Relaxed structures: P63/mmc Ru(0001) on P4/mcc NbTe4(100)

15 cells of Ru(0001) on 2 of NbTe4(100), with [2-750] along [011]; the film is strained by −1.7% and −2.9% in the plane and +1.2% along its normal. The learned potential PET-MAD placed the film on the substrate, for up to three pairs of terminations. DFT then relaxed up to 6 Å on each side of the interface, with the rest of the substrate held and the rest of the film rigid, and the same atoms of each slab alone.

The interface (Nb8Ru90Te32), relaxed in r2SCAN+rVV10:
130
Lattice="6.5496 6.8945 0 -6.5496 6.8945 0 0 0 38.4" pbc="T T F"
Te 0.634 3.455 7.397
Te -0.64 6.892 7.397
Te 5.909 6.892 7.397
Te 0.634 10.349 7.397
Te -2.065 3.453 8.479
Te -4.488 6.894 8.48
Te 2.062 6.894 8.48
Te -2.065 10.348 8.479
Nb -0.001 1.731 9.607
Nb -0.001 5.178 9.61
Nb -0.001 8.625 9.607
Nb -0.001 12.073 9.61
Te 2.148 3.452 10.472
Te -2.148 6.898 10.476
Te 4.402 6.898 10.476
Te 2.148 10.346 10.472
Te -1.033 3.447 11.716
Te -5.519 6.897 11.716
Te 1.03 6.897 11.716
Te -1.033 10.341 11.716
Te 5.627 6.917 13.807
Te 0.942 3.491 13.86
Te 0.928 10.329 13.872
Te -0.933 6.906 13.951
Te 2.115 6.908 14.969
Te -2.119 3.555 15.086
Te -2.111 10.273 15.094
Te -4.42 6.916 15.173
Nb -0.019 1.769 15.934
Nb -0.017 12.084 15.934
Nb 0.039 5.217 16.045
Nb 0.037 8.587 16.048
Te 4.392 6.919 16.844
Te 2.104 3.404 17.024
Te 2.099 10.416 17.027
Te -2.027 6.918 17.319
Te -5.929 6.926 18.122
Te 1.176 6.904 18.137
Te -0.948 3.298 18.239
Te -0.936 10.542 18.242
Ru -2.288 6.948 20.3
Ru 0.332 2.39 20.438
Ru -3.611 4.634 20.399
Ru 1.663 4.643 20.406
Ru 4.244 4.659 20.391
Ru -4.874 6.945 20.449
Ru 2.934 6.936 20.352
Ru 5.575 6.95 20.378
Ru -3.618 9.245 20.413
Ru 4.239 9.233 20.4
Ru 1.65 9.261 20.432
Ru 0.324 11.529 20.414
Ru -0.995 4.676 20.474
Ru 0.297 6.958 20.505
Ru -0.991 9.218 20.485
Ru -0.993 1.583 22.497
Ru -2.31 3.883 22.496
Ru 0.334 3.893 22.51
Ru 2.943 3.885 22.48
Ru -3.583 6.17 22.49
Ru -1.011 6.202 22.531
Ru 1.646 6.174 22.5
Ru 4.25 6.195 22.474
Ru -4.903 8.491 22.518
Ru -2.322 8.473 22.511
Ru 0.334 8.492 22.539
Ru 2.94 8.479 22.491
Ru -0.988 10.79 22.504
Ru 1.645 10.79 22.492
Ru 0.316 13.088 22.498
Ru 1.636 4.652 24.649
Ru 4.25 4.656 24.645
Ru -4.915 6.947 24.648
Ru 2.947 6.951 24.646
Ru 4.253 9.245 24.645
Ru 0.324 11.551 24.646
Ru 0.32 2.356 24.653
Ru -3.609 4.653 24.65
Ru -0.985 4.655 24.655
Ru 0.324 6.949 24.662
Ru -2.302 6.954 24.657
Ru 5.559 6.954 24.651
Ru -3.606 9.255 24.661
Ru -0.99 9.253 24.655
Ru 1.64 9.256 24.666
Ru -0.987 1.584 26.833
Ru -2.297 3.882 26.833
Ru 0.323 3.882 26.833
Ru 2.943 3.882 26.833
Ru -3.607 6.18 26.833
Ru -0.987 6.18 26.833
Ru 1.633 6.18 26.833
Ru 4.253 6.18 26.833
Ru -4.917 8.479 26.833
Ru -2.297 8.479 26.833
Ru 0.323 8.479 26.833
Ru 2.943 8.479 26.833
Ru -0.987 10.777 26.833
Ru 1.633 10.777 26.833
Ru 0.323 13.075 26.833
Ru 0.323 2.355 29
Ru -3.607 4.653 29
Ru -0.987 4.653 29
Ru 1.633 4.653 29
Ru 4.253 4.653 29
Ru -4.917 6.951 29
Ru -2.297 6.951 29
Ru 0.323 6.951 29
Ru 2.943 6.951 29
Ru 5.563 6.951 29
Ru -3.607 9.249 29
Ru -0.987 9.249 29
Ru 1.633 9.249 29
Ru 4.253 9.249 29
Ru 0.323 11.548 29
Ru -0.986 1.581 31.083
Ru -2.296 3.879 31.083
Ru 0.324 3.879 31.083
Ru 2.944 3.879 31.083
Ru -3.606 6.177 31.083
Ru -0.986 6.177 31.083
Ru 1.634 6.177 31.083
Ru 4.254 6.177 31.083
Ru -4.916 8.475 31.083
Ru -2.296 8.475 31.083
Ru 0.324 8.475 31.083
Ru 2.944 8.475 31.083
Ru -0.986 10.773 31.083
Ru 1.634 10.773 31.083
Ru 0.324 13.071 31.083

The strained slab of P63/mmc Ru(0001) alone (Ru90), relaxed in r2SCAN+rVV10:
90
Lattice="6.5496 6.8945 0 -6.5496 6.8945 0 0 0 24" pbc="T T F"
Ru 0.333 2.351 6.654
Ru -3.597 4.649 6.654
Ru -0.977 4.649 6.654
Ru 1.643 4.649 6.654
Ru 4.263 4.649 6.654
Ru -4.907 6.947 6.654
Ru -2.287 6.947 6.654
Ru 0.333 6.947 6.654
Ru 2.953 6.947 6.654
Ru 5.573 6.947 6.654
Ru -3.597 9.245 6.654
Ru -0.977 9.245 6.654
Ru 1.643 9.245 6.654
Ru 4.263 9.245 6.654
Ru 0.333 11.544 6.654
Ru -0.977 1.583 8.743
Ru -2.287 3.882 8.743
Ru 0.333 3.882 8.743
Ru 2.953 3.882 8.743
Ru -3.597 6.18 8.743
Ru -0.977 6.18 8.743
Ru 1.643 6.18 8.743
Ru 4.263 6.18 8.743
Ru -4.907 8.478 8.743
Ru -2.287 8.478 8.743
Ru 0.333 8.478 8.743
Ru 2.953 8.478 8.743
Ru -0.977 10.776 8.743
Ru 1.643 10.776 8.743
Ru 0.333 13.074 8.743
Ru 0.333 2.356 10.89
Ru -3.597 4.654 10.89
Ru -0.977 4.654 10.89
Ru 1.643 4.654 10.89
Ru 4.263 4.654 10.89
Ru -4.907 6.952 10.89
Ru -2.287 6.952 10.89
Ru 0.333 6.952 10.89
Ru 2.953 6.952 10.89
Ru 5.572 6.952 10.89
Ru -3.597 9.25 10.89
Ru -0.977 9.25 10.89
Ru 1.643 9.25 10.89
Ru 4.263 9.25 10.89
Ru 0.333 11.548 10.89
Ru -0.977 1.589 13.071
Ru -2.287 3.887 13.071
Ru 0.333 3.887 13.071
Ru 2.953 3.887 13.071
Ru -3.597 6.185 13.071
Ru -0.977 6.185 13.071
Ru 1.643 6.185 13.071
Ru 4.263 6.185 13.071
Ru -4.907 8.483 13.071
Ru -2.287 8.483 13.071
Ru 0.333 8.484 13.071
Ru 2.953 8.483 13.071
Ru -0.977 10.782 13.071
Ru 1.643 10.782 13.071
Ru 0.333 13.08 13.071
Ru 0.333 2.36 15.238
Ru -3.597 4.658 15.238
Ru -0.977 4.658 15.238
Ru 1.643 4.658 15.238
Ru 4.262 4.658 15.238
Ru -4.907 6.956 15.238
Ru -2.287 6.956 15.238
Ru 0.333 6.956 15.238
Ru 2.953 6.956 15.238
Ru 5.572 6.956 15.238
Ru -3.597 9.255 15.238
Ru -0.977 9.255 15.238
Ru 1.643 9.255 15.238
Ru 4.262 9.255 15.238
Ru 0.333 11.553 15.238
Ru -0.976 1.585 17.321
Ru -2.286 3.884 17.321
Ru 0.333 3.884 17.321
Ru 2.953 3.884 17.321
Ru -3.596 6.182 17.321
Ru -0.976 6.182 17.321
Ru 1.644 6.182 17.321
Ru 4.263 6.182 17.321
Ru -4.906 8.48 17.321
Ru -2.286 8.48 17.321
Ru 0.334 8.48 17.321
Ru 2.953 8.48 17.321
Ru -0.976 10.778 17.321
Ru 1.644 10.778 17.321
Ru 0.333 13.076 17.321
